Relaxed structures: I41/amd Mg2NF(101) on P63mc ZnO(10-10)

3 cells of Mg2NF(101) on 4 of ZnO(10-10), with [1-3-1] along [2-42-3]; the film is strained by +3.7% and −3.8% in the plane and −0.5% along its normal. The learned potential PET-MAD placed the film on the substrate, for up to three pairs of terminations. DFT then relaxed up to 6 Å on each side of the interface, with the rest of the substrate held and the rest of the film rigid, and the same atoms of each slab alone.

The interface (30 F, 60 Mg, 30 N, 64 O and 64 Zn atoms), relaxed in r2SCAN+rVV10:
248
Lattice="6.4641 5.2019 0 -6.4641 5.2019 0 0 0 53.76" pbc="T T F"
O -1.619 3.217 6.892
O 1.613 3.217 6.892
O -1.619 8.418 6.892
O 1.613 8.418 6.892
Zn -4.855 5.027 7.216
Zn -1.623 5.027 7.216
Zn 1.609 5.027 7.216
Zn 4.841 5.027 7.216
Zn -3.235 2.608 7.694
Zn -0.003 2.608 7.694
Zn 3.229 2.608 7.694
Zn -0.003 7.809 7.694
O -0.007 0.644 7.821
O -3.239 5.846 7.821
O -0.007 5.845 7.821
O 3.225 5.846 7.821
O -3.233 3.234 9.65
O -0.001 3.234 9.65
O 3.231 3.235 9.65
Zn -3.234 5.194 9.723
Zn -0.002 5.194 9.723
Zn 3.231 5.194 9.723
O -0.001 8.436 9.65
Zn -0.002 10.396 9.723
Zn -1.617 2.624 10.568
Zn 1.615 2.624 10.568
O -4.849 5.846 10.6
O -1.617 5.846 10.6
O 1.615 5.846 10.6
O 4.847 5.846 10.6
Zn -1.617 7.826 10.568
Zn 1.615 7.826 10.568
O -1.616 3.228 12.454
O 1.616 3.228 12.454
Zn -4.848 5.204 12.454
Zn -1.616 5.204 12.454
Zn 1.616 5.204 12.454
Zn 4.848 5.204 12.454
O -1.616 8.43 12.454
O 1.616 8.43 12.454
O 0 0.627 13.387
Zn -3.232 2.603 13.387
Zn 0 2.603 13.387
Zn 3.232 2.603 13.387
O -3.232 5.829 13.387
O 0 5.829 13.387
O 3.232 5.829 13.387
Zn 0 7.805 13.387
Zn 0 0.002 15.253
O -3.232 3.228 15.253
O 0 3.228 15.253
O 3.232 3.228 15.253
Zn -3.232 5.204 15.253
Zn 0 5.204 15.253
Zn 3.232 5.204 15.253
O 0 8.43 15.253
Zn -1.616 2.603 16.186
Zn 1.616 2.603 16.186
O -4.848 5.829 16.186
O -1.616 5.829 16.186
O 1.616 5.829 16.186
O 4.848 5.829 16.186
Zn -1.616 7.805 16.186
Zn 1.616 7.805 16.186
O -1.616 3.228 18.052
O 1.616 3.228 18.052
Zn -4.848 5.204 18.052
Zn -1.616 5.204 18.052
Zn 1.616 5.204 18.052
Zn 4.848 5.204 18.052
O -1.616 8.43 18.052
O 1.616 8.43 18.052
O 0 0.627 18.985
Zn -3.232 2.603 18.985
Zn 0 2.603 18.985
Zn 3.232 2.603 18.985
O -3.232 5.829 18.985
O 0 5.829 18.985
O 3.232 5.829 18.985
Zn 0 7.805 18.985
Zn 0 0.002 20.851
O -3.232 3.228 20.851
O 0 3.228 20.851
O 3.232 3.228 20.851
Zn -3.232 5.204 20.851
Zn 0 5.204 20.851
Zn 3.232 5.204 20.851
O 0 8.43 20.851
Zn -1.616 2.603 21.784
Zn 1.616 2.603 21.784
O -4.848 5.829 21.784
O -1.616 5.829 21.784
O 1.616 5.829 21.784
O 4.848 5.829 21.784
Zn -1.616 7.805 21.784
Zn 1.616 7.805 21.784
Zn -4.889 5.179 23.618
Zn -1.612 5.187 23.607
Zn 1.662 5.18 23.619
O -1.612 3.195 23.662
O 1.681 3.214 23.655
Zn 4.851 5.17 23.661
O -1.612 8.407 23.712
O 1.558 8.415 23.655
O -3.253 5.86 24.41
O 0.026 5.858 24.414
Zn 0.068 2.548 24.484
Zn 3.171 7.748 24.482
O -0.002 0.585 24.626
O 3.24 5.785 24.627
Zn -3.211 7.811 24.732
Zn -0.015 7.81 24.732
Zn -3.172 5.216 26.214
Zn -0.052 5.217 26.221
O -3.248 3.214 26.354
O 0.028 3.214 26.358
Zn 3.109 5.081 26.49
Zn 0.136 10.283 26.488
O 3.144 3.14 26.659
O 0.102 8.341 26.659
Zn -1.611 2.392 26.794
O -1.614 5.873 27.059
O -4.681 5.767 27.316
O 1.462 5.768 27.318
O 4.856 5.765 27.283
Zn 1.393 2.472 27.595
Zn 1.855 7.674 27.593
Zn -1.608 7.677 27.651
Mg -3.827 4.922 28.917
Mg 0.623 4.92 28.922
Mg 4.862 4.916 29.032
F -1.596 4.656 29.262
F 2.821 4.751 29.273
F 0.438 9.952 29.275
N 0.658 2.933 29.532
N 2.604 8.136 29.528
N -1.602 8.125 29.668
Mg -1.6 2.759 29.795
Mg 2.773 2.773 29.912
Mg 0.488 7.975 29.913
Mg 0.568 1.096 30.494
Mg -1.601 6.207 30.502
Mg 2.694 6.299 30.493
N -3.752 6.003 30.703
N 0.551 6.004 30.705
N 4.862 6.076 30.734
Mg -3.773 4.078 31.53
Mg 0.572 4.078 31.531
Mg 4.862 4.115 31.568
F -1.601 3.704 31.69
F 2.727 3.71 31.736
F 0.536 8.913 31.735
F 0.569 1.705 32.56
F -1.601 6.81 32.612
F 2.695 6.908 32.56
Mg -1.601 1.384 32.73
Mg -3.749 6.552 32.728
Mg 0.549 6.552 32.728
N -3.759 4.62 33.57
N 0.558 4.62 33.57
N 4.864 4.629 33.579
Mg -1.601 4.344 33.7
Mg 2.707 4.334 33.72
Mg 0.556 9.536 33.72
Mg 0.554 2.714 34.414
Mg -1.6 7.916 34.414
Mg 2.709 7.916 34.414
N -1.6 2.443 34.542
N 2.709 2.443 34.542
N 0.554 7.645 34.542
Mg -3.756 5.711 35.356
Mg 0.554 5.711 35.356
Mg 4.863 5.711 35.356
F -5.91 5.473 35.469
F -1.6 5.473 35.469
F 2.709 5.473 35.469
F -3.755 3.124 36.471
F 0.555 3.124 36.471
F -1.6 8.326 36.471
Mg -1.6 2.889 36.585
Mg 2.709 2.889 36.585
Mg 0.554 8.091 36.585
N -3.755 6.156 37.398
N 0.554 6.156 37.398
N 4.864 6.156 37.398
Mg 0.554 0.683 37.526
Mg -1.601 5.885 37.526
Mg 2.709 5.885 37.526
Mg -3.755 4.25 38.231
Mg 0.554 4.25 38.231
Mg 4.864 4.25 38.231
N -1.6 3.979 38.359
N 2.709 3.979 38.359
N 0.554 9.181 38.359
Mg -1.601 2.045 39.173
Mg -3.756 7.247 39.173
Mg 0.554 7.247 39.173
F 0.554 1.808 39.286
F -1.6 7.009 39.286
F 2.709 7.009 39.286
F -3.755 4.66 40.288
F 0.555 4.66 40.288
F 4.864 4.66 40.288
Mg -1.6 4.425 40.402
Mg 2.709 4.425 40.402
Mg 0.554 9.626 40.402
N -1.6 2.49 41.215
N 2.709 2.49 41.215
N 0.554 7.692 41.215
Mg 0.554 2.219 41.343
Mg -1.601 7.421 41.343
Mg 2.709 7.421 41.343
Mg -3.756 5.781 42.041
Mg 0.553 5.781 42.041
Mg 4.863 5.781 42.041
N -5.911 5.519 42.161
N -1.601 5.519 42.161
N 2.708 5.519 42.161
Mg -1.603 3.596 43.013
Mg 2.706 3.596 43.013
Mg 0.551 8.798 43.013
F -3.756 3.401 43.098
F 0.554 3.401 43.098
F -1.601 8.603 43.098
F -3.757 6.307 44.05
F 0.552 6.307 44.05
F 4.862 6.307 44.05
Mg 0.553 0.85 44.161
Mg -1.602 6.052 44.161
Mg 2.707 6.052 44.161
N -1.604 4.124 45.072
N 2.705 4.124 45.072
N 0.551 9.325 45.072
Mg -3.758 3.86 45.269
Mg 0.551 3.86 45.269
Mg -1.603 9.062 45.269
N 0.55 1.956 45.935
Mg -1.604 2.162 45.87
N -1.605 7.158 45.935
N 2.704 7.158 45.935
Mg -3.759 7.364 45.87
Mg 0.55 7.364 45.87
Mg -5.917 5.358 46.701
Mg -1.607 5.358 46.701
Mg 2.702 5.358 46.701
F -3.759 5.248 46.904
F 0.55 5.248 46.904
F 4.859 5.248 46.904

The strained slab of I41/amd Mg2NF(101) alone (30 F, 60 Mg and 30 N atoms), relaxed in r2SCAN+rVV10:
120
Lattice="6.4641 5.2019 0 -6.4641 5.2019 0 0 0 32" pbc="T T F"
F -5.903 4.903 6.949
F -1.594 4.903 6.949
F 2.715 4.903 6.949
Mg -3.753 4.787 7.176
Mg 0.559 4.787 7.176
Mg 4.868 4.787 7.176
N 0.56 2.978 7.929
N -1.595 8.18 7.929
N 2.714 8.18 7.929
Mg -1.595 2.773 8.001
Mg 2.715 2.773 8.002
Mg 0.56 7.974 8.002
Mg 0.56 1.073 8.601
Mg -1.595 6.274 8.6
Mg 2.715 6.274 8.601
N -3.749 6.016 8.798
N 0.56 6.016 8.798
N 4.869 6.016 8.798
Mg -3.749 4.077 9.712
Mg 0.56 4.077 9.711
Mg 4.87 4.077 9.712
F -1.595 3.841 9.808
F 2.715 3.842 9.808
F 0.56 9.042 9.808
F 0.561 1.538 10.764
F -1.594 6.74 10.763
F 2.715 6.74 10.763
Mg -1.594 1.339 10.861
Mg -3.749 6.541 10.861
Mg 0.56 6.542 10.861
N -3.748 4.614 11.706
N 0.561 4.614 11.706
N 4.87 4.614 11.706
Mg -1.594 4.353 11.836
Mg 2.716 4.353 11.836
Mg 0.561 9.555 11.836
Mg 0.561 2.712 12.535
Mg -1.593 7.914 12.535
Mg 2.716 7.914 12.535
N -1.593 2.441 12.663
N 2.716 2.441 12.663
N 0.561 7.643 12.663
Mg -3.749 5.709 13.477
Mg 0.561 5.709 13.477
Mg 4.87 5.709 13.477
F -5.903 5.472 13.589
F -1.593 5.472 13.589
F 2.716 5.472 13.589
F -3.748 3.122 14.592
F 0.562 3.122 14.592
F -1.593 8.324 14.592
Mg -1.593 2.887 14.705
Mg 2.716 2.887 14.705
Mg 0.561 8.089 14.705
N -3.748 6.154 15.519
N 0.561 6.154 15.519
N 4.871 6.154 15.519
Mg 0.561 0.681 15.646
Mg -1.594 5.883 15.646
Mg 2.716 5.883 15.646
Mg -3.748 4.248 16.352
Mg 0.561 4.248 16.352
Mg 4.871 4.248 16.352
N -1.593 3.977 16.48
N 2.716 3.977 16.48
N 0.561 9.179 16.48
Mg -1.594 2.043 17.294
Mg -3.749 7.245 17.294
Mg 0.561 7.245 17.294
F 0.561 1.806 17.406
F -1.593 7.007 17.406
F 2.716 7.008 17.406
F -3.748 4.658 18.409
F 0.562 4.658 18.409
F 4.871 4.658 18.409
Mg -1.593 4.423 18.522
Mg 2.716 4.423 18.522
Mg 0.561 9.624 18.522
N -1.593 2.488 19.336
N 2.716 2.488 19.336
N 0.561 7.69 19.336
Mg 0.561 2.217 19.463
Mg -1.594 7.419 19.463
Mg 2.716 7.419 19.463
Mg -3.749 5.779 20.161
Mg 0.56 5.779 20.161
Mg 4.87 5.779 20.161
N -5.904 5.517 20.281
N -1.594 5.517 20.281
N 2.715 5.517 20.281
Mg -1.596 3.594 21.133
Mg 2.713 3.594 21.133
Mg 0.558 8.796 21.133
F -3.749 3.399 21.219
F 0.561 3.399 21.219
F -1.594 8.601 21.219
F -3.75 6.305 22.17
F 0.559 6.305 22.17
F 4.869 6.305 22.17
Mg 0.56 0.848 22.282
Mg -1.595 6.05 22.282
Mg 2.714 6.05 22.282
N -1.597 4.122 23.193
N 2.712 4.122 23.193
N 0.558 9.324 23.193
Mg -3.751 3.858 23.389
Mg 0.558 3.858 23.389
Mg -1.596 9.06 23.389
Mg -1.597 2.16 23.991
Mg -3.752 7.362 23.991
Mg 0.557 7.362 23.991
N 0.557 1.954 24.055
N -1.598 7.156 24.055
N 2.711 7.156 24.055
Mg -5.91 5.356 24.821
Mg -1.6 5.356 24.821
Mg 2.709 5.356 24.821
F -3.752 5.246 25.024
F 0.557 5.246 25.024
F 4.866 5.246 25.024
